Relaxed structures: amorphous Hf63Zr16Sc14Y7 oxide

A learned potential made each cell by melting and quenching, and DFT then relaxed it at 0 K.

A cell of the glass, with its volume free (Hf22O66Sc5Y3Zr5), relaxed in r2SCAN+rVV10:
101
Lattice="10.7547 0 0 0 10.7547 0 0 0 10.7547" pbc="T T T"
O 5.487 1.594 0.354
Hf 0.054 5.763 0.482
O 4.539 6.931 0.819
Zr 9.6 2.59 0.912
O 1.089 8.528 0.934
O 2.858 1.586 0.973
Y 5.996 3.553 1.177
O 3.567 9.88 1.179
O 3.829 4.492 1.335
Hf 2.116 3.309 1.46
Hf 1.579 10.565 1.498
O 6.796 8.028 1.703
O 0.187 4.026 1.819
O 9.684 6.616 1.888
O 7 10.753 1.869
O 0.324 1.472 2.037
Hf 5.399 9.429 1.959
O 1.599 6.162 2.051
O 8.146 2.448 2.399
Zr 3.573 6.35 2.517
O 6.598 5.037 2.64
Hf 0.29 7.829 2.81
O 0.177 9.814 2.807
O 2.332 0.276 3.285
O 5.351 2.53 3.258
Y 7.809 6.832 3.31
O 4.426 8.093 3.27
O 2.417 3.064 3.377
Hf 7.203 1.158 3.567
O 5.184 10.676 3.76
Sc 0.227 4.242 3.855
Zr 0.287 0.673 4.092
Hf 3.653 1.534 4.072
O 4.072 5.23 4.127
O 9.482 8.063 4.096
O 8.84 0.23 4.242
O 1.595 7.504 4.289
Hf 6.035 4.21 4.399
O 6.917 8.661 4.61
O 10.451 2.544 4.75
O 9.738 5.421 4.789
Hf 4.945 8.912 5.044
O 7.038 5.769 5.12
O 7.215 2.568 5.192
O 1.348 4.625 5.448
O 2.981 9.623 5.414
O 1.959 1.312 5.462
Hf 8.741 9.267 5.487
O 0.027 10.054 5.667
O 4.429 1.593 6.036
O 4.56 7.134 6.021
Hf 1.339 8.509 5.978
Hf 3.233 5.321 6.059
O 5.08 4.284 6.202
Sc 0.848 2.718 6.385
O 7.464 10.69 6.461
Zr 10.484 5.738 6.589
O 10.249 7.765 6.774
O 1.95 6.731 6.892
Hf 3.043 0.281 6.957
Hf 7.802 1.832 7.033
O 2.818 3.53 7.139
Y 6.431 6.06 7.111
O 4.801 9.612 7.074
O 7.777 8.26 7.163
O 9.677 1.705 7.621
Hf 4.729 2.942 7.743
O 8.707 5.707 7.736
O 0.337 4.17 7.836
O 2.234 9.259 7.837
O 6.788 3.464 7.938
Sc 3.827 7.767 7.875
O 1.533 1.472 7.99
O 4.169 5.631 8.077
Zr 6.558 9.645 8.131
O 4.131 1.039 8.511
O 6.911 0.891 8.664
O 5.711 7.699 8.689
Hf 9.107 7.803 8.721
O 10.407 9.479 8.863
Hf 1.767 3.416 8.996
Hf 10.722 0.703 9.13
O 3.803 3.44 9.528
Sc 7.939 4.574 9.468
O 0.083 6.965 9.569
O 2.926 7.33 9.628
Hf 1.368 8.561 9.694
O 7.875 9.19 9.68
Hf 3.928 5.55 10.136
O 8.2 6.575 10.065
O 1.706 10.599 10.129
O 6.018 5.164 10.223
O 0.632 2.373 10.291
O 5.602 9.898 10.425
Hf 4.009 0.513 10.457
O 9.632 4.36 10.508
O 1.84 4.831 10.463
O 9.344 0.757 10.638
O 7.717 2.752 10.612
Sc 6.483 7.377 10.606
Hf 7.271 0.587 10.659

A cell of the glass, with its volume free (Hf22O65Sc4Y2Zr6), relaxed in r2SCAN+rVV10:
99
Lattice="10.6317 0 0 0 10.6317 0 0 0 10.6317" pbc="T T T"
O 4.368 9.826 0.183
O 8.211 2.175 0.268
O 7.497 8.886 0.338
O 0.465 8.252 0.428
O 7.772 4.784 0.481
O 9.858 0.256 0.617
Sc 3.271 1.008 0.625
Hf 3.796 4.271 0.584
Zr 6.998 6.788 0.724
O 10.399 3.304 1.044
Hf 7.877 0.197 1.18
O 5.26 5.553 1.156
O 1.885 10.35 1.2
O 3.315 7.812 1.281
O 2.589 2.744 1.569
O 2.33 5.324 1.58
Hf 8.513 3.395 1.906
O 8.543 7.054 2
Hf 4.832 9.282 2.081
Hf 0.169 9.786 2.125
O 5.035 3.44 2.222
O 4.243 0.623 2.332
Hf 1.137 3.965 2.455
O 6.027 7.487 2.517
O 6.626 10.001 2.693
O 7.993 1.623 2.774
Zr 2.4 7.034 2.917
O 8.941 9.713 2.911
Hf 5.571 5.173 3.173
O 7.538 4.659 3.29
O 0.848 8.339 3.434
O 9.946 3.613 3.526
Hf 7.785 8.001 3.511
O 0.865 0.401 3.577
Hf 4.076 2.24 3.584
O 3.633 8.769 3.603
O 1.104 5.631 3.823
O 3.938 6.142 3.883
O 2.216 3.345 4.099
Zr 7.514 0.39 4.459
O 5.725 1.453 4.495
Sc 2.199 9.788 4.558
O 4.658 3.977 4.736
O 9.109 6.657 4.694
O 3.184 0.949 4.935
Hf 8.853 4.626 4.939
O 6.494 6.805 4.982
O 5.848 9.475 5.095
Y 0.864 1.922 5.213
O 2.37 7.313 5.229
Hf 2.639 5.103 5.386
Hf 0.306 7.343 5.405
Sc 4.584 7.773 5.412
O 8.349 9.049 5.4
O 9.436 0.897 5.607
O 7.535 3.274 5.555
O 0.703 9.308 6.013
Zr 4.94 0.32 6.09
O 10.102 3.485 6.266
O 3.48 9.417 6.284
O 0.891 5.734 6.446
O 7.129 0.766 6.547
Y 5.733 4.099 6.625
O 4.112 5.872 6.648
Hf 7.628 7.425 6.66
O 2.205 3.643 6.873
O 1.57 0.948 7.037
Hf 8.567 2.233 7.013
O 7.977 5.416 6.955
Hf 9.494 9.9 7.018
O 9.709 7.641 7.133
O 4.593 2.221 7.277
O 5.777 7.799 7.48
Hf 2.033 9.713 7.686
Zr 0.553 4.419 7.99
Sc 2.679 2.147 8.201
O 7.034 2.926 8.237
O 8.016 9.065 8.17
O 5.171 10.504 8.158
O 9.441 0.916 8.342
Hf 4.349 6.511 8.614
O 0.25 9.322 8.586
O 9.402 3.508 8.708
O 5.841 5.083 8.712
O 2.861 8.055 8.718
Hf 5.705 1.65 8.959
Zr 7.815 4.792 9.078
O 0.091 5.977 9.153
O 2.531 0.196 9.319
O 1.156 2.842 9.292
Hf 6.274 9.161 9.268
O 8.069 6.789 9.448
Hf 9.91 7.716 9.388
O 3.227 5.136 9.511
Hf 10.058 1.948 10.05
O 4.215 2.467 10.023
O 5.436 7.507 10.045
O 6.624 0.411 10.197
Hf 2.406 8.868 10.545

A cell of the glass, with its volume free (Hf21O64Sc5Y3Zr5), relaxed in r2SCAN+rVV10:
98
Lattice="10.5176 0 0 0 10.5176 0 0 0 10.5176" pbc="T T T"
O 8.116 4.154 0.068
Hf 6.354 5.985 0.24
Hf 1.748 8.355 0.306
Sc 9.433 10.494 0.457
O 0.293 4.11 0.655
O 5.377 7.778 0.732
Zr 6.405 9.923 0.817
O 0.522 1.221 1.009
O 4.81 1.486 0.984
O 0.063 8.946 1.141
O 7.733 0.967 1.206
O 4.743 4.31 1.174
Y 2.464 5.01 1.329
Hf 2.949 0.9 1.387
Hf 7.082 2.845 1.422
O 9.563 6.37 1.543
O 8.053 9.048 1.473
O 2.513 7.205 1.737
O 2.381 2.813 1.845
O 7.061 5.14 2.14
O 2.314 9.669 2.257
Hf 0.394 2.703 2.372
O 5.129 9.81 2.372
O 8.868 3.061 2.525
Hf 9.422 8.119 2.59
Hf 3.94 8.183 2.865
Hf 9.001 5.058 3.014
O 0.544 4.554 3.193
O 6.054 2.579 3.251
Y 5.14 4.746 3.388
O 3.318 0.956 3.582
O 3.029 5.362 3.568
O 5.348 6.958 3.567
Hf 5.288 0.712 3.893
O 10.281 9.56 3.851
O 0.732 1.678 4.068
O 10.032 6.697 4.1
O 7.893 8.283 4.076
Hf 1.649 10.326 4.171
O 2.379 8.096 4.332
O 7.347 0.585 4.384
Zr 1.401 6.005 4.563
O 8.266 4.599 4.814
O 4.669 9.213 4.77
Hf 6.256 7.811 5.217
Zr 8.671 9.866 5.19
Y 7.357 2.622 5.442
O 5.421 4.286 5.451
O 5.32 1.381 5.79
O 2.488 2.749 5.763
O 0.484 4.671 5.848
O 9.754 0.963 5.907
Hf 0.545 2.613 5.971
Hf 3.229 8.367 6.23
O 2.02 10.134 6.177
O 7.335 6.504 6.352
O 4.721 7.033 6.435
Hf 4.225 3 6.527
Hf 9.127 5.276 6.591
O 1.698 6.882 6.551
O 6.949 9.243 6.553
O 9.136 3.229 6.853
O 9.569 9.121 6.925
O 6.312 3.298 7.39
Hf 5.834 5.393 7.432
O 3.8 4.728 7.507
O 4.28 9.683 7.543
Sc 5.911 0.36 7.614
O 7.739 1.177 7.59
O 1.018 1.715 7.814
Zr 9.675 0.466 7.95
Sc 0.52 8.09 7.872
O 9.544 6.796 7.962
O 4.224 1.738 8.189
O 7.971 4.994 8.252
Sc 7.88 8.073 8.291
O 2.525 8.423 8.265
Hf 2.582 0.187 8.361
Sc 2.247 5.572 8.495
O 0.292 4.47 8.626
Hf 7.862 3.036 8.734
O 6.023 7.078 8.684
O 0.753 9.923 9.049
Zr 4.474 8.235 9.245
O 8.678 9.686 9.299
O 5.545 4.732 9.404
O 6.006 9.748 9.395
O 9.487 1.87 9.514
Hf 0.884 2.794 9.739
O 2.627 4.046 9.79
O 0.765 6.915 9.761
O 3.334 6.661 9.858
O 2.561 1.574 9.959
O 6.43 2.351 9.964
Hf 4.463 2.983 10.011
Hf 9.583 5.642 9.981
O 8.007 6.918 10.114
O 3.251 9.721 10.324

A cell of the glass, with its volume free (Hf22O65Sc5YZr6), relaxed in r2SCAN+rVV10:
99
Lattice="10.6816 0 0 0 10.6816 0 0 0 10.6816" pbc="T T T"
O 7.775 3.889 0.02
O 10.589 2.11 0.177
O 0.69 10.391 0.217
Hf 3.56 5.732 0.257
O 3.674 0.356 0.544
O 0.342 7.763 0.496
Hf 9.096 7.714 0.765
Hf 4.4 2.22 1.004
Sc 1.287 3.642 0.958
Zr 6.686 5.235 1.138
Y 4.458 8.782 1.228
Zr 7.312 10.536 1.212
Sc 8.988 2.699 1.276
O 1.942 5.565 1.406
O 2.271 8.942 1.493
Hf 1.934 0.243 1.632
O 4.767 6.359 1.841
O 7.363 7.022 1.818
O 5.362 3.835 1.971
O 2.512 2.223 2.07
O 5.854 1.29 2.245
O 10.448 3.759 2.238
Sc 1.168 7.223 2.284
O 9.855 6.546 2.369
O 8.626 9.284 2.408
O 8.486 1.199 2.645
O 7.846 4.145 2.636
O 6.041 9.387 2.652
O 0.659 0.781 3.157
O 3.2 10.53 3.312
Zr 6.459 2.885 3.58
Hf 9.56 4.919 3.565
O 2.917 7.366 3.568
O 2.952 4.31 3.742
Hf 7.412 8.103 3.74
O 0.479 8.755 3.749
Hf 9.665 10.569 3.768
Hf 4.324 5.835 3.88
Sc 5.19 10.666 4.101
Hf 2.251 1.84 4.235
O 4.293 1.898 4.291
O 0.458 5.873 4.546
O 5.793 7.158 4.508
Hf 2.381 9.089 4.553
O 8.483 6.441 4.688
O 5.62 4.227 4.81
O 0.557 3.047 4.929
O 8.977 8.964 4.977
O 6.527 1.522 5.142
O 6.702 9.613 5.138
O 8.692 3.828 5.23
Hf 1.873 4.614 5.352
Hf 10.295 7.564 5.392
O 4.158 9.168 5.402
O 1.761 0.263 5.518
O 9.259 0.887 5.499
O 3.422 5.936 5.81
O 2.766 2.871 6.111
O 1.455 8.102 6.163
Zr 4.851 2.435 6.279
Hf 5.654 8.331 6.437
Hf 9.937 2.544 6.492
Hf 8.136 5.314 6.54
Sc 7.437 0.352 6.576
O 4.1 0.659 6.906
O 6.672 6.626 7.01
O 9.595 6.664 7.075
O 1.362 5.133 7.274
Hf 2.061 0.472 7.542
Hf 2.544 6.898 7.451
O 6.213 1.596 7.726
O 0.809 2.151 7.727
O 4.414 3.781 7.742
O 9.462 4.179 7.729
O 6.227 9.748 7.748
O 4.43 7.44 7.773
O 6.923 4.249 7.861
O 8.76 1.488 8.046
Hf 5.304 5.534 8.166
O 0.505 10.129 8.447
Zr 2.431 3.538 8.544
O 3.104 9.74 8.734
Hf 10.4 5.71 8.811
O 1.045 7.3 8.761
Hf 4.86 0.274 8.927
O 3.054 1.653 8.917
O 3.264 5.531 8.883
Hf 7.306 2.643 9.119
Zr 9.914 0.507 9.724
O 0.882 4.375 9.756
O 8.932 6.363 10.006
Hf 1.649 8.816 9.975
O 5.571 1.997 10.064
O 5.597 5.564 10.125
O 3.327 7.624 10.392
O 8.789 9.581 10.546
O 8.092 1.333 10.608
O 5.887 9.897 10.575
O 3.249 3.649 10.656

A cell of the glass, with its volume free (Hf21O64Sc5Y3Zr5), relaxed in r2SCAN+rVV10:
98
Lattice="10.7521 0 0 0 10.7521 0 0 0 10.7521" pbc="T T T"
Zr 7.429 9.058 0.012
Y 5.451 5.748 0.382
O 0.99 9.577 0.443
O 7.591 4.634 0.465
Zr 2.654 8.14 0.813
O 1.36 1.739 0.973
Hf 5.015 0.392 1.119
Sc 3.031 3.055 1.138
O 6.309 1.935 1.439
O 8.696 9.539 1.474
O 6.142 9.461 1.552
O 9.386 6.533 1.688
O 10.087 3.762 1.876
O 8.972 1.451 2.03
Hf 7.986 3.231 1.978
O 3.954 6.91 1.978
Zr 10.505 8.959 2.049
O 4.828 4.058 2.112
O 6.5 6.908 2.061
O 1.212 7.451 2.129
O 3.523 9.573 2.177
O 3.72 1.61 2.327
O 2.217 4.573 2.257
Zr 0.416 5.497 2.302
Hf 0.1 1.917 2.527
Hf 5.119 8.329 2.999
O 0.159 10.55 3.13
Y 7.672 10.576 3.194
O 5.454 0.267 3.256
Hf 8.036 6.824 3.33
O 8.05 4.751 3.409
Hf 5.266 2.434 3.526
Hf 3.918 5.34 3.451
O 9.506 8.256 3.655
O 7.254 2.211 3.845
Hf 3.278 0.137 3.851
O 1.6 1.585 3.888
O 6.872 8.563 4.177
O 0.08 5.334 4.252
O 4.859 6.801 4.474
O 9.925 2.39 4.624
O 4.199 9.233 4.636
O 5.044 4.086 4.662
O 4.115 1.551 5.024
O 2.731 5.143 5.059
O 9.076 10.709 5.07
Sc 9.081 4.682 5.223
Hf 0.318 0.703 5.27
O 8.59 6.585 5.367
O 2.148 10.439 5.544
Hf 8.165 1.814 5.646
Sc 9.6 8.489 5.623
O 0.765 7.547 5.924
Sc 5.458 8.39 5.888
Hf 1.115 5.571 6.059
O 6.782 0.611 6.246
O 7.652 3.729 6.345
Y 4.557 5.078 6.564
O 1.089 1.877 6.744
Sc 3.119 1.398 6.753
O 6.034 6.688 6.849
O 0.011 9.939 6.831
O 10.503 4.337 6.889
Hf 1.86 8.912 6.998
O 3.808 8.458 7.271
O 3.758 3.18 7.436
O 8.81 8.458 7.446
O 2.408 5.717 7.648
O 8.787 1.799 7.664
O 6.256 9.232 7.761
O 4.854 0.87 8.002
Hf 7.296 7.348 8.149
Hf 7.027 0.473 8.227
O 2.566 10.643 8.236
Hf 0.008 2.592 8.328
Zr 7.76 3.762 8.386
O 5.794 4.537 8.643
O 8.329 5.727 8.627
O 1.04 8.354 8.726
Hf 4.422 9.769 8.703
Hf 10.094 9.394 8.759
Hf 4.732 2.798 9.091
O 0.157 0.654 9.206
O 6.684 2.222 9.216
O 1.563 3.27 9.336
O 8.392 10.316 9.443
O 9.496 3.728 9.519
Hf 2.166 5.235 9.542
O 6.333 7.469 9.948
O 9.065 7.824 9.999
O 5.953 10.461 10.034
Hf 1.854 0.414 10.239
O 3.293 6.801 10.237
O 3.804 4.232 10.356
O 3.743 1.561 10.484
Hf 9.251 5.704 10.474
O 3.481 9.727 10.484
O 0.534 5.662 10.671

A cell of the glass, with its volume free (Hf22O68Sc5Y3Zr6), relaxed in r2SCAN+rVV10:
104
Lattice="10.9866 0 0 0 10.9866 0 0 0 10.9866" pbc="T T T"
O 5.59 1.105 0.035
O 8.072 2.183 0.049
O 10.371 7.808 0.217
Hf 2.113 9.482 0.246
O 5.799 3.854 0.462
Hf 2.329 3.982 0.534
O 3.717 10.651 0.537
Zr 7.475 0.357 0.577
O 2.291 5.914 0.652
Hf 9.192 6.149 0.867
O 9.398 4.019 1.26
Sc 4.808 8.574 1.398
O 0.751 10.328 1.397
O 3.452 2.577 1.455
Zr 9.907 9.353 1.529
Hf 7.392 3.51 1.619
O 7.515 5.532 1.902
Hf 4.653 0.91 2.04
O 2.823 8.523 1.981
O 8.113 10.282 2.13
O 6.668 1.567 2.276
O 8.72 7.813 2.341
O 10.664 5.842 2.378
O 1.522 4.116 2.462
Hf 1.725 6.534 2.49
O 5.467 10.095 2.531
O 0.465 8.176 2.736
O 2.738 0.453 2.98
O 5.87 7.51 2.959
Hf 2.4 2.427 3.34
Hf 10.379 3.967 3.325
O 8.752 2.731 3.357
O 3.449 6.25 3.411
Hf 1.392 9.932 3.408
O 10.284 10.195 3.419
O 6.449 3.988 3.535
Hf 7.074 9.152 3.558
O 0.464 2.198 3.744
Hf 7.051 5.932 3.817
O 4.706 1.947 3.893
Sc 10.012 7.207 3.875
Zr 7.087 2.292 4.372
O 9.012 5.366 4.351
O 0.886 6.31 4.5
Zr 4.255 7.332 4.803
O 8.034 7.698 4.796
O 2.402 8.781 4.91
O 7.748 10.467 4.95
O 5.5 9.024 5.08
O 0.92 0.053 5.165
O 2.511 2.544 5.312
Hf 9.765 10.663 5.292
O 10.827 3.96 5.447
O 5.703 6.024 5.375
O 10.455 8.5 5.553
O 9.589 1.562 5.923
Sc 4.385 2.015 5.86
Hf 0.61 2.158 5.972
O 7.532 3.633 6.029
O 6.368 1.276 6.102
Zr 1.154 7.204 6.217
O 4.041 0.154 6.34
O 3.142 6.552 6.372
Hf 9.25 4.726 6.499
Sc 2.303 10.239 6.467
Hf 5.931 10.232 6.645
O 4.475 3.82 6.778
Hf 8.802 7.937 6.769
O 7.869 6.126 7.145
O 10.392 6.428 7.145
Sc 6.133 5.016 7.205
O 9.33 10.206 7.199
O 1.016 0.656 7.53
O 7.115 8.722 7.506
O 1.725 8.708 7.571
Y 7.972 1.875 7.681
O 1.579 3.167 7.672
Hf 3.027 4.7 7.781
O 4.441 9.286 7.996
O 9.347 3.635 8.092
O 1.681 6.15 8.287
O 4.507 5.995 8.487
O 6.465 0.139 8.583
O 6.468 3.353 8.568
Hf 3.306 7.676 8.662
O 9.748 8.367 8.7
Hf 10.432 10.48 8.885
O 9.762 1.273 9.034
O 3.838 1.207 9.113
Zr 1.903 1.694 9.105
Hf 0.062 6.945 9.373
O 3.333 3.732 9.656
Y 7.698 8.482 9.662
Hf 4.875 10.463 9.725
O 1.286 10.79 9.836
Hf 5.209 2.828 9.943
O 1.68 7.994 9.973
Y 9.869 3.211 10.183
O 10.473 5.343 10.299
O 7.914 6.606 10.407
O 4.055 8.511 10.385
O 1.005 2.741 10.641
O 9.102 10.214 10.633
O 6.317 9.58 10.973
